Relaxed crystal structures

RbCrClF2 (Cmcm), relaxed in r2SCAN+U:
{"group": "Cmcm", "cell": {"a": 6.457, "b": 12.137, "c": 5.647}, "sites": [["Rb", "4c", 0, 0.6529, 0.25], ["Cr", "4a", 0, 0, 0], ["Cl", "4c", 0, 0.2007, 0.25], ["F", "8g", 0.2077, 0.9638, 0.25]]}

RbCrF3 (Cmcm), relaxed in r2SCAN+U:
{"group": "Cmcm", "cell": {"a": 5.793, "b": 10.85, "c": 5.426}, "sites": [["Rb", "4c", 0, 0.6814, 0.25], ["Cr", "4a", 0, 0, 0], ["F", "4c", 0, 0.173, 0.25], ["F", "8g", 0.23, 0.9416, 0.25]]}

RbCrF3 (P-62m), relaxed in r2SCAN+U:
{"group": "P-62m", "cell": {"a": 9.54, "c": 3.413}, "sites": [["Rb", "3g", 0.5681, 0, 0.5], ["Cr", "3f", 0.2278, 0, 0], ["F", "3f", 0.8284, 0, 0], ["F", "6j", 0.4465, 0.1646, 0]]}

Rb2CrF4 (P4/mmm), relaxed in r2SCAN+U:
{"group": "P4/mmm", "cell": {"a": 6.44, "c": 3.556}, "sites": [["Rb", "2e", 0, 0.5, 0.5], ["Cr", "1a", 0, 0, 0], ["F", "4j", 0.2114, 0.2114, 0]]}

Cr2F5 (Fmmm), relaxed in r2SCAN+U:
{"group": "Fmmm", "cell": {"a": 7.24, "b": 10.619, "c": 10.97}, "sites": [["Cr", "8e", 0.25, 0.25, 0], ["Cr", "8i", 0, 0, 0.1263], ["F", "8h", 0, 0.3092, 0], ["F", "32p", 0.1895, 0.1289, 0.1227]]}

Cr3F7 (C2/m), relaxed in r2SCAN+U:
{"group": "C2/m", "cell": {"a": 12.002, "b": 7.596, "c": 6.545, "beta": 118.9}, "sites": [["Cr", "4e", 0.25, 0.25, 0], ["Cr", "8j", 0.1102, 0.2493, 0.3833], ["F", "4i", 0.0962, 0, 0.4074], ["F", "4i", 0.2513, 0, 0.9513], ["F", "4i", 0.3848, 0, 0.6463], ["F", "8j", 0.1109, 0.2767, 0.6889], ["F", "8j", 0.1288, 0.2178, 0.1037]]}

Cr3F7 (Cmcm), relaxed in r2SCAN+U:
{"group": "Cmcm", "cell": {"a": 12.957, "b": 6.263, "c": 7.255}, "sites": [["Cr", "4a", 0, 0, 0], ["Cr", "8d", 0.25, 0.25, 0], ["F", "4c", 0, 0.0882, 0.25], ["F", "8g", 0.2355, 0.1349, 0.25], ["F", "16h", 0.1045, 0.2086, 0.9536]]}

Rb2CrF4 (P4/mmm), relaxed in HSE06:
{"group": "P4/mmm", "cell": {"a": 6.491, "c": 3.638}, "sites": [["Rb", "2e", 0, 0.5, 0.5], ["Cr", "1a", 0, 0, 0], ["F", "4j", 0.2094, 0.2094, 0]]}
